Relaxed surfaces of TiGeO4 (P-421m)

Miller indices refer to the conventional cell with roughly a = 4.5 Å, c = 5.8 Å. A slab's termination, or an adsorbate's site, needn't be the most stable one. Unless it was free, the lattice is the bulk crystal's, which may come from another functional.

A (110) slab (8 Ge, 32 O and 8 Ti atoms), relaxed in r2SCAN+rVV10:
48
Lattice="5.8661 0 0 0 6.3338 0 0 0 26.7189" pbc="T T F"
O 3.623 4.75 7.245
O 0.801 4.75 7.304
Ti 5.114 4.75 8.215
Ge 2.242 4.75 8.426
O 2.25 0.391 8.45
O 5.067 0.412 8.469
O 2.25 2.776 8.45
O 5.067 2.755 8.469
Ti 0.723 1.583 8.779
Ge 3.654 1.583 8.801
O 0.814 4.75 9.753
O 3.626 4.75 9.762
O 0.783 1.583 10.56
O 3.649 1.583 10.59
Ti 0.734 4.75 11.555
Ge 3.637 4.75 11.591
O 2.224 3.485 11.746
O 2.224 6.016 11.746
Ge 2.231 1.583 11.832
O 5.078 3.527 11.762
O 5.078 5.973 11.762
Ti 5.117 1.583 12.022
O 0.803 1.583 13.007
O 3.609 1.583 13.102
O 3.609 4.75 13.617
O 0.803 4.75 13.712
Ti 5.117 4.75 14.697
Ge 2.231 4.75 14.887
O 2.224 0.318 14.973
O 5.078 0.36 14.957
O 2.224 2.849 14.973
O 5.078 2.806 14.957
Ge 3.637 1.583 15.128
Ti 0.734 1.583 15.164
O 3.649 4.75 16.129
O 0.783 4.75 16.159
O 0.814 1.583 16.966
O 3.626 1.583 16.957
Ti 0.723 4.75 17.939
Ge 3.654 4.75 17.918
O 5.067 3.579 18.25
O 5.067 5.922 18.25
Ge 2.242 1.583 18.293
O 2.25 3.558 18.269
O 2.25 5.943 18.269
Ti 5.114 1.583 18.504
O 0.801 1.583 19.415
O 3.623 1.583 19.474

A (110) slab (12 Ge, 48 O and 12 Ti atoms), relaxed in r2SCAN+rVV10 with the first 24 atoms held:
72
Lattice="5.8661 0 0 0 6.3338 0 0 0 33.0528" pbc="T T F"
O 0.786 4.75 13.728
O 3.637 4.75 13.684
O 2.229 0.324 14.943
O 5.08 0.368 14.943
Ti 0.737 1.583 14.943
Ge 3.642 1.583 14.943
O 2.229 2.843 14.943
O 5.08 2.799 14.943
Ge 2.225 4.75 14.943
Ti 5.129 4.75 14.943
O 0.786 4.75 16.158
O 3.637 4.75 16.202
O 0.786 1.583 16.894
O 3.637 1.583 16.851
Ge 2.225 1.583 18.11
Ti 5.129 1.583 18.11
O 2.229 3.491 18.11
O 5.08 3.535 18.11
Ti 0.737 4.75 18.11
Ge 3.642 4.75 18.11
O 2.229 6.009 18.11
O 5.08 5.966 18.11
O 0.786 1.583 19.325
O 3.637 1.583 19.369
O 3.619 4.75 7.318
O 0.799 4.75 7.365
Ti 5.117 4.75 8.283
O 2.25 0.394 8.454
O 5.068 0.417 8.467
O 5.068 2.75 8.467
O 2.25 2.773 8.454
Ge 2.236 4.75 8.503
Ti 0.726 1.583 8.749
Ge 3.654 1.583 8.769
O 0.82 4.75 9.817
O 3.627 4.75 9.834
O 0.785 1.583 10.541
O 3.648 1.583 10.561
Ti 0.733 4.75 11.662
Ge 3.64 4.75 11.694
Ge 2.232 1.583 11.789
O 2.226 3.47 11.776
O 5.08 3.514 11.774
O 2.226 6.031 11.776
O 5.08 5.987 11.774
Ti 5.117 1.583 11.921
O 0.801 1.583 12.975
O 3.62 1.583 13.051
O 3.62 4.75 20.002
O 0.801 4.75 20.078
Ti 5.117 4.75 21.132
O 2.226 0.303 21.277
O 5.08 0.347 21.279
O 5.08 2.82 21.279
O 2.226 2.864 21.277
Ge 2.232 4.75 21.263
Ti 0.733 1.583 21.391
Ge 3.64 1.583 21.358
O 0.785 4.75 22.511
O 3.648 4.75 22.492
O 0.82 1.583 23.235
O 3.627 1.583 23.219
Ti 0.726 4.75 24.304
Ge 3.654 4.75 24.284
Ge 2.236 1.583 24.549
O 2.25 3.561 24.599
O 5.068 3.584 24.586
O 2.25 5.94 24.599
O 5.068 5.917 24.586
Ti 5.117 1.583 24.77
O 0.799 1.583 25.688
O 3.619 1.583 25.734
